Relaxed surfaces of As3YS6 (R-3)

Miller indices refer to the conventional cell with roughly a = 12.1 Å, c = 12.3 Å. A slab's termination, or an adsorbate's site, needn't be the most stable one. Unless it was free, the lattice is the bulk crystal's, which may come from another functional.

A (11-20) slab (12 As, 24 S and 4 Y atoms), relaxed in r2SCAN+rVV10:
40
Lattice="8.1097 0 0 -1.9073 10.6032 0 0 0 26.0606" pbc="T T F"
S 2.433 3.818 7.633
As 1.522 1.887 7.781
S 5.681 8.756 8.154
S 2.284 7.54 8.565
As 3.461 9.31 8.568
S 7.531 2.174 8.763
S 5.64 5.285 9.34
S 2.574 0.62 9.442
As -1.2 7.079 9.429
Y 3.001 5.234 9.813
Y -1.831 10.431 10.27
As 7.325 3.394 10.762
S 3.59 10.133 10.85
S 0.571 5.1 10.927
S 3.935 3.243 11.4
S 6.59 8.049 11.45
As 2.823 1.408 11.724
S 0.562 1.808 12.102
S 3.279 6.691 12.269
As 4.084 8.764 12.669
As 1.165 7.141 13.391
S 1.97 9.214 13.792
S 6.594 3.493 13.958
As 4.333 3.894 14.336
S -1.341 7.855 14.611
S 3.221 2.058 14.66
S 6.585 0.201 15.133
S 1.659 5.772 15.211
As -0.169 1.908 15.298
Y 7.08 5.474 15.791
Y 4.155 0.068 16.248
S 4.582 4.682 16.619
As 6.449 8.826 16.632
S 1.516 0.017 16.721
S -0.375 3.127 17.298
As 1.787 6.595 17.493
S 2.965 8.365 17.496
S -0.432 7.149 17.907
As 5.634 3.414 18.279
S 4.724 1.484 18.428

A (10-10) slab (18 As, 36 S and 6 Y atoms), relaxed in r2SCAN+rVV10:
60
Lattice="12.284 0 0 0 12.1245 0 0 0 26.8894" pbc="T T F"
S 4.776 6.647 7.738
As 2.646 6.722 7.777
S 7.956 4.698 8.066
S 10.858 6.886 8.244
As 10.086 4.686 8.292
S 1.904 4.737 8.573
S 1.885 8.273 9.567
S 7.845 8.392 9.694
As 10.003 8.468 9.732
Y 6.457 6.093 9.759
Y 0.386 6.09 10.33
S 5.014 3.719 10.4
S 10.654 4.176 10.505
As 2.769 3.504 10.835
S 6.471 0.602 11.328
As 10.722 0.815 11.283
S 0.596 0.915 11.384
S 4.966 7.737 11.544
As 5.745 10.113 11.567
S 3.492 10.632 11.559
As 2.816 8.347 11.672
S 10.646 7.477 11.758
S 10.082 10.909 11.939
S 7.614 5.225 12.015
S 2.198 5.262 12.088
As 9.76 5.384 12.347
As 5.725 2.471 12.357
S 3.528 2.195 12.868
S 9.871 2.193 13.181
Y 2.047 0 13.445
Y 8.189 0 13.445
S 6.508 9.931 13.709
S 0.566 9.929 14.021
As 6.619 6.74 14.543
As 10.654 9.654 14.532
S 1.897 6.862 14.802
S 8.765 6.899 14.874
S 6.296 1.216 14.95
S 5.733 4.648 15.132
As 1.278 3.778 15.218
S 0.603 1.492 15.331
As 10.634 2.011 15.323
S 11.413 4.388 15.346
S 3.499 11.209 15.505
As 5.657 11.31 15.606
S 9.908 11.523 15.562
As 1.325 8.621 16.055
S 5.725 7.949 16.384
S 11.365 8.405 16.489
Y 3.709 6.035 16.56
Y 9.922 6.032 17.131
As 6.375 3.656 17.157
S 8.534 3.733 17.195
S 2.209 3.852 17.323
S 2.191 7.387 18.316
S 5.521 5.239 18.645
As 6.293 7.439 18.597
S 8.423 7.426 18.824
As 1.449 5.402 19.112
S 11.603 5.478 19.151

A (14-50) slab (30 As, 60 S and 10 Y atoms), relaxed in r2SCAN+rVV10:
100
Lattice="12.284 0 0 4.0947 18.5204 0 0 0 28.6982" pbc="T T F"
S 11.907 9.489 7.821
As 14.061 9.399 7.949
As 6.683 11.601 7.935
S 8.818 11.672 7.87
S 6.062 9.433 8.304
S 2.615 11.613 8.312
Y 10.502 10.708 9.695
S 9.072 8.245 9.867
S 5.88 12.678 9.949
As 9.783 2.83 10.026
S 7.649 2.852 9.987
S 4.586 5.419 10.025
S 2.295 8.562 9.984
As 2.432 5.349 10.054
S 11.985 12.919 10.052
As 14.139 12.889 10.069
S 10.623 5.083 10.171
Y 4.294 10.333 10.179
S 1.773 3.1 10.269
As 6.818 7.946 10.271
As 9.75 6.755 11.58
S 4.781 1.71 11.701
Y 6.061 4.052 11.787
S 6.2 9.43 11.822
S 9.014 11.783 11.784
As 2.622 1.691 11.936
S 11.64 9.522 11.905
S 14.814 11.599 11.963
As 6.891 12.36 11.996
S 10.414 1.995 12.073
S 7.653 6.295 12.133
Y 12.169 4.009 12.206
S 1.733 6.124 12.159
As 9.794 14.318 12.223
S 7.556 14.699 12.252
S 10.434 16.711 12.445
As 14.853 17.091 12.388
S 4.687 17.23 12.502
As 13.772 9.571 12.576
S 14.191 14.86 12.711
S 1.932 2.939 13.782
S 7.468 2.916 13.982
S 4.789 5.024 13.958
S 10.552 4.981 14.089
As 2.624 5.198 14.123
As 9.689 18.204 14.074
As 10.755 10.253 14.175
S 10.588 13.676 14.302
Y 6.142 15.875 14.349
Y 12.284 15.875 14.349
S 7.535 18.13 14.258
S 4.749 13.62 14.441
S 13.98 18.073 14.396
As 9.718 2.975 14.523
As 5.565 8.031 14.576
S 9.921 8.248 14.609
As 14.879 13.545 14.624
S 3.4 8.205 14.74
S 13.006 10.313 14.716
S 6.258 10.29 14.916
S 10.377 16.889 15.988
As 6.702 3.658 16.122
S 7.598 14.519 16.196
As 9.715 14.659 16.31
S 14.134 15.038 16.254
S 4.728 17.05 16.446
S 6.457 7.105 16.539
Y 8.304 9.22 16.492
As 14.774 17.431 16.475
S 12.82 6.934 16.565
S 10.059 11.234 16.625
As 1.298 0.869 16.702
S 5.66 1.63 16.735
S 8.833 3.706 16.793
As 5.567 11.538 16.763
S 11.46 1.445 16.914
S 1.99 3.799 16.876
Y 2.129 9.177 16.911
S 3.409 11.519 16.997
As 10.723 6.474 17.118
As 1.371 5.283 18.428
S 6.417 10.129 18.429
Y 3.895 2.896 18.519
S 9.85 8.146 18.527
As 6.335 0.34 18.629
S 8.489 0.31 18.646
As 5.757 7.88 18.645
S 2.309 0.551 18.749
S 5.895 4.666 18.715
S 3.603 7.81 18.673
As 10.691 10.399 18.673
S 12.824 10.377 18.711
S 11.402 4.984 18.831
Y 9.971 2.52 19.003
S 5.574 1.616 20.386
S 2.127 3.796 20.395
As 6.413 3.83 20.75
As 1.507 1.628 20.763
S 11.655 1.556 20.828
S 8.566 3.74 20.877

A (3-1-21) slab (18 As, 36 S and 6 Y atoms), relaxed in r2SCAN+rVV10 with the first 30 atoms held:
60
Lattice="8.1097 0 0 2.861 17.021 0 0 0 29.6877" pbc="T T F"
S 7.551 3.239 12.212
Y 4.055 6.477 12.443
S 8.668 9.715 12.675
S 10.582 16.149 13.092
As 4.759 16.694 13.298
S 6.585 6.69 13.361
S 4.544 1.855 13.518
As 2.723 10.405 13.46
As 7.817 4.972 13.792
S 3.571 8.535 14.122
S 5.92 15.104 14.179
Y 7.156 1.523 14.332
S 3.144 4.964 14.485
S 5.493 11.532 14.541
As 9.356 15.096 14.871
S 1.658 1.192 15.145
As 6.341 9.663 15.203
S 2.479 13.378 15.302
As 4.305 3.374 15.366
S 6.591 3.919 15.571
S 8.505 10.353 15.989
Y 5.009 13.59 16.22
S 9.622 16.828 16.451
S 8.674 6.241 16.869
As 2.851 6.786 17.074
S 7.538 13.803 17.138
As 0.815 0.497 17.237
S 5.498 8.968 17.295
As 8.771 12.085 17.568
S 4.525 15.649 17.899
S 9.664 13.154 8.693
As 7.592 13.866 8.796
S 9.555 8.914 9.345
As 3.7 9.585 9.563
S 6.428 12.103 9.776
S 4.882 7.978 10.304
Y 8.953 11.333 10.433
S 4.413 4.325 10.794
As 7.604 15.123 11.009
As 8.369 7.91 11.198
S 3.49 11.116 11.349
As 5.426 2.586 11.459
S 1.499 6.201 11.626
As 6.142 13.333 11.881
S 8.362 13.425 12.306
S 3.97 5.089 17.911
Y 8.129 8.506 18.071
S 4.232 12.13 18.369
S 8.763 4.009 18.985
S 2.592 8.241 18.992
As 5.36 10.475 19.101
As 6.79 5.191 19.308
S 7.634 11.023 19.325
S 2.529 1.627 19.897
Y 3.225 4.163 20.249
S 7.487 7.251 20.437
S 0.933 2.689 20.644
S 5.869 3.997 20.866
As 1.561 7.772 21.08
S 2.411 6.032 21.979
